Sc8FeRuCo2 (P422)

Sc8FeRuCo2 was modelled from Sc4RuCo (I422; itself a constructed crystal) by making a 1 + 1 superlattice of Ru and Fe (100) planes.

We optimised the atoms and lattice with plane-wave r2SCAN in our DFT code, keeping the symmetry. For comparison we relaxed it with the hybrid HSE06 (our DFT code), PBEsol (our DFT code) and the machine-learned potential PET-OMat-S.

Computing times, on virtual CPUs of a shared AMD EPYC server
Method | k-points | One run
r2SCAN (our DFT code) | 5×5×5 | 1.9 min on 1 CPU
r2SCAN (VASP) | 5×5×5 | not given
PBEsol (our DFT code) | 5×5×5 | 66 s on 1 CPU
OFR2 (VASP) | 5×5×5 | not given
HSE06 (our DFT code) | 5×5×5 | 2.4 min on 6 CPUs
HISS (our DFT code) | 5×5×5 | 2.1 min on 8 CPUs
PET-OMat-S | n/a | under 1 s on 1 CPU
One run is the wall time to compute the 12-atom cell from scratch, at fixed geometry with those k-points, plus any analysis of its bands, orbitals and charges, which differs between methods.

The properties listed below are for a state with no moment on Co or Fe. HSE06 tends to make a metal's bands too wide and its moments too large, so a GGA is often nearer to measurement. The density of states is a broadened average over interpolated bands, and can be 20% or more from the value at the Fermi level itself.

The crystal is tetragonal, P422 (No. 89), with a = 6.274 Å, c = 5.731 Å. Its sites are Sc 8p (0.318, 0.177, 0.253); Co 1a (0, 0, 0), 1d (1/2, 1/2, 1/2); Fe 1b (0, 0, 1/2); Ru 1c (1/2, 1/2, 0).

Property | r2SCAN | HSE06 | PBEsol | PET-OMat-S
Formation energy (eV/atom) | −0.168 | −0.079 | −0.258 | −0.255
Volume per atom (Å³) | 18.80 | 18.84 | 18.19 | 19.03
Bulk modulus (GPa) | n/a | n/a | n/a | 84
Density of states within 0.4 eV of E_F (states/eV per atom) | 0.97 | 0.69 | 1.07 | n/a

It has no band gap in r2SCAN. It has none in HSE06 or HISS either. SCAN in the program GPAW has no result, as it didn't converge within the allowed steps.

At 0 K, PET-OMat-S finds no imaginary vibration at the zone centre.